Relaxed structures: Fm-3m Ag(111) on P63/mmc Zr2N2S(0001)

12 cells of Ag(111) on 7 of Zr2N2S(0001), with [1-21] along [5-4-10]; the film is strained by −4.5% and −4.5% in the plane and +3.7% along its normal. The learned potential PET-MAD placed the film on the substrate, for up to three pairs of terminations. DFT then relaxed up to 6 Å on each side of the interface, with the rest of the substrate held and the rest of the film rigid, and the same atoms of each slab alone.

The interface (Ag60N56S28Zr56), relaxed in r2SCAN+rVV10:
200
Lattice="-1.8059 9.3835 0 -7.2234 -6.2557 0 0 0 50.4" pbc="T T F"
N -7.221 -2.076 7.118
N -3.609 -2.076 7.118
N -5.415 1.052 7.118
N -1.803 1.052 7.118
N -7.221 4.18 7.118
N -3.609 4.18 7.118
N -1.803 7.308 7.118
Zr -7.221 -4.163 7.656
Zr -5.415 -1.035 7.656
Zr -1.804 -1.035 7.656
Zr -7.221 2.093 7.656
Zr -3.609 2.093 7.656
Zr -5.415 5.22 7.656
Zr -1.804 5.22 7.656
S -5.417 -3.126 9.53
S -7.223 0.002 9.53
S -3.611 0.002 9.53
S 0 0.002 9.53
S -5.417 3.13 9.53
S -1.806 3.13 9.53
S -3.611 6.258 9.53
Zr -7.226 -4.17 11.426
Zr -5.42 -1.042 11.426
Zr -1.809 -1.042 11.426
Zr -7.226 2.085 11.426
Zr -3.615 2.085 11.426
Zr -5.42 5.213 11.426
Zr -1.809 5.213 11.426
N -7.223 -2.085 11.861
N -3.612 -2.085 11.861
N -5.418 1.043 11.861
N -1.806 1.043 11.861
N -7.223 4.171 11.861
N -3.612 4.171 11.861
N -1.806 7.298 11.861
N -7.223 -4.17 13.603
N -5.418 -1.043 13.603
N -1.806 -1.043 13.603
N -7.223 2.085 13.603
N -3.612 2.085 13.603
N -5.418 5.213 13.603
N -1.806 5.213 13.603
Zr -7.223 -2.085 14.047
Zr -3.612 -2.085 14.047
Zr -5.418 1.043 14.047
Zr -1.806 1.043 14.047
Zr -7.223 4.171 14.047
Zr -3.612 4.171 14.047
Zr -1.806 7.298 14.047
S -5.418 -3.128 15.942
S -7.223 0 15.942
S -3.612 0 15.942
S 0 0 15.942
S -5.418 3.128 15.942
S -1.806 3.128 15.942
S -3.612 6.256 15.942
Zr -7.223 -2.085 17.837
Zr -3.612 -2.085 17.837
Zr -5.418 1.043 17.837
Zr -1.806 1.043 17.837
Zr -7.223 4.171 17.837
Zr -3.612 4.171 17.837
Zr -1.806 7.298 17.837
N -7.223 -4.17 18.282
N -5.418 -1.043 18.282
N -1.806 -1.043 18.282
N -7.223 2.085 18.282
N -3.612 2.085 18.282
N -5.418 5.213 18.282
N -1.806 5.213 18.282
N -7.223 -2.085 20.024
N -3.612 -2.085 20.024
N -5.418 1.043 20.024
N -1.806 1.043 20.024
N -7.223 4.171 20.024
N -3.612 4.171 20.024
N -1.806 7.298 20.024
Zr -7.223 -4.17 20.468
Zr -5.418 -1.043 20.468
Zr -1.806 -1.043 20.468
Zr -7.223 2.085 20.468
Zr -3.612 2.085 20.468
Zr -5.418 5.213 20.468
Zr -1.806 5.213 20.468
S -5.418 -3.128 22.363
S -7.223 0 22.363
S -3.612 0 22.363
S 0 0 22.363
S -5.418 3.128 22.363
S -1.806 3.128 22.363
S -3.612 6.256 22.363
Zr -7.223 -4.17 24.258
Zr -5.418 -1.043 24.258
Zr -1.806 -1.043 24.258
Zr -7.223 2.085 24.258
Zr -3.612 2.085 24.258
Zr -5.418 5.213 24.258
Zr -1.806 5.213 24.258
N -7.223 -2.085 24.703
N -3.612 -2.085 24.703
N -5.418 1.043 24.703
N -1.806 1.043 24.703
N -7.223 4.171 24.703
N -3.612 4.171 24.703
N -1.806 7.298 24.703
N -5.419 -1.046 26.449
N -1.805 -1.047 26.449
N -7.225 2.084 26.448
N -3.612 2.084 26.448
N -5.417 5.213 26.449
N -1.809 5.211 26.449
N -7.224 -4.173 26.45
Zr -7.225 -2.084 26.872
Zr -3.611 -2.083 26.873
Zr -5.417 1.044 26.871
Zr -1.806 1.042 26.872
Zr -7.222 4.172 26.873
Zr -3.612 4.171 26.873
Zr -1.804 7.299 26.873
S -5.411 -3.134 28.796
S -7.232 -0.006 28.785
S -3.604 -0.006 28.781
S -5.42 3.134 28.784
S -1.805 3.132 28.795
S -3.61 6.254 28.818
S -1.81 9.378 28.799
Zr -7.218 -2.098 30.638
Zr -5.412 1.037 30.619
Zr -1.793 1.042 30.64
Zr -7.221 4.171 30.646
Zr -3.603 -2.089 30.666
Zr -3.61 4.167 30.665
Zr -1.799 7.288 30.672
N -5.409 -1.041 31.114
N -7.221 2.072 31.124
N -3.622 2.084 31.115
N -7.221 -4.17 31.165
N -1.809 -1.025 31.17
N -5.43 5.2 31.176
N -1.788 5.198 31.172
Ag -5.138 -0.588 33.412
Ag -6.927 1.562 33.421
Ag -4.168 2.033 33.409
Ag -7.867 -1.072 33.51
Ag -2.381 -0.1 33.474
Ag -5.978 4.165 33.51
Ag -6.901 -5.764 33.588
Ag -6.033 -3.165 33.575
Ag -1.489 2.54 33.571
Ag -3.309 -2.659 33.702
Ag -3.289 4.643 33.703
Ag -2.399 7.261 33.714
Ag -6.578 -0.031 35.883
Ag -3.877 0.463 35.869
Ag -5.658 2.554 35.885
Ag -5.664 -4.738 35.973
Ag -7.492 -2.646 35.975
Ag -4.797 -2.121 36
Ag -2.074 -1.606 36.047
Ag -1.165 0.982 35.978
Ag -8.36 2.048 36.009
Ag -2.967 3.057 36.001
Ag -4.775 5.155 36.046
Ag -2.055 5.691 36.05
Ag -7.138 -4.223 38.41
Ag -4.429 -3.702 38.41
Ag -6.235 -1.616 38.41
Ag -3.526 -1.095 38.41
Ag -0.817 -0.574 38.41
Ag -8.041 0.469 38.41
Ag -5.332 0.99 38.41
Ag -2.623 1.511 38.41
Ag -7.138 3.075 38.41
Ag -4.429 3.597 38.41
Ag -1.72 4.118 38.41
Ag -3.526 6.203 38.41
Ag -6.832 -5.79 40.841
Ag -5.929 -3.183 40.841
Ag -3.221 -2.662 40.841
Ag -7.735 -1.098 40.841
Ag -5.026 -0.577 40.841
Ag -2.318 -0.055 40.841
Ag -6.832 1.509 40.841
Ag -4.123 2.03 40.841
Ag -1.415 2.551 40.841
Ag -5.929 4.115 40.841
Ag -3.221 4.636 40.841
Ag -2.318 7.243 40.841
Ag -5.629 -4.748 43.303
Ag -7.434 -2.662 43.303
Ag -4.726 -2.141 43.303
Ag -2.017 -1.62 43.303
Ag -6.532 -0.056 43.303
Ag -3.823 0.466 43.303
Ag -1.114 0.987 43.303
Ag -8.337 2.029 43.303
Ag -5.629 2.551 43.303
Ag -2.92 3.072 43.303
Ag -4.726 5.157 43.303
Ag -2.017 5.679 43.303

The strained slab of Fm-3m Ag(111) alone (Ag60), relaxed in r2SCAN+rVV10:
60
Lattice="-1.8059 9.3835 0 -7.2234 -6.2557 0 0 0 23.04" pbc="T T F"
Ag -6.897 -5.78 6.627
Ag -5.994 -3.174 6.627
Ag -3.285 -2.653 6.627
Ag -7.8 -1.089 6.627
Ag -5.091 -0.567 6.627
Ag -2.382 -0.046 6.627
Ag -6.897 1.518 6.627
Ag -4.188 2.039 6.627
Ag -1.48 2.561 6.627
Ag -5.994 4.124 6.627
Ag -3.285 4.646 6.627
Ag -2.382 7.252 6.627
Ag -5.694 -4.736 9.089
Ag -7.499 -2.651 9.089
Ag -4.791 -2.13 9.089
Ag -2.082 -1.608 9.089
Ag -6.596 -0.044 9.089
Ag -3.888 0.477 9.089
Ag -1.179 0.998 9.089
Ag -8.402 2.041 9.089
Ag -5.694 2.562 9.089
Ag -2.985 3.083 9.089
Ag -4.791 5.169 9.089
Ag -2.082 5.69 9.089
Ag -7.2 -4.212 11.52
Ag -4.491 -3.691 11.52
Ag -6.297 -1.606 11.52
Ag -3.588 -1.084 11.52
Ag -0.88 -0.563 11.52
Ag -8.103 0.48 11.52
Ag -5.394 1.001 11.52
Ag -2.686 1.522 11.52
Ag -7.2 3.086 11.52
Ag -4.491 3.607 11.52
Ag -1.783 4.129 11.52
Ag -3.588 6.214 11.52
Ag -6.894 -5.779 13.951
Ag -5.992 -3.173 13.951
Ag -3.283 -2.651 13.951
Ag -7.797 -1.087 13.951
Ag -5.089 -0.566 13.951
Ag -2.38 -0.045 13.951
Ag -6.894 1.519 13.951
Ag -4.186 2.041 13.951
Ag -1.477 2.562 13.951
Ag -5.992 4.126 13.951
Ag -3.283 4.647 13.951
Ag -2.38 7.254 13.951
Ag -5.691 -4.737 16.413
Ag -7.497 -2.652 16.413
Ag -4.788 -2.13 16.413
Ag -2.079 -1.609 16.413
Ag -6.594 -0.045 16.413
Ag -3.885 0.476 16.413
Ag -1.176 0.998 16.413
Ag -8.4 2.04 16.413
Ag -5.691 2.561 16.413
Ag -2.982 3.083 16.413
Ag -4.788 5.168 16.413
Ag -2.079 5.689 16.413
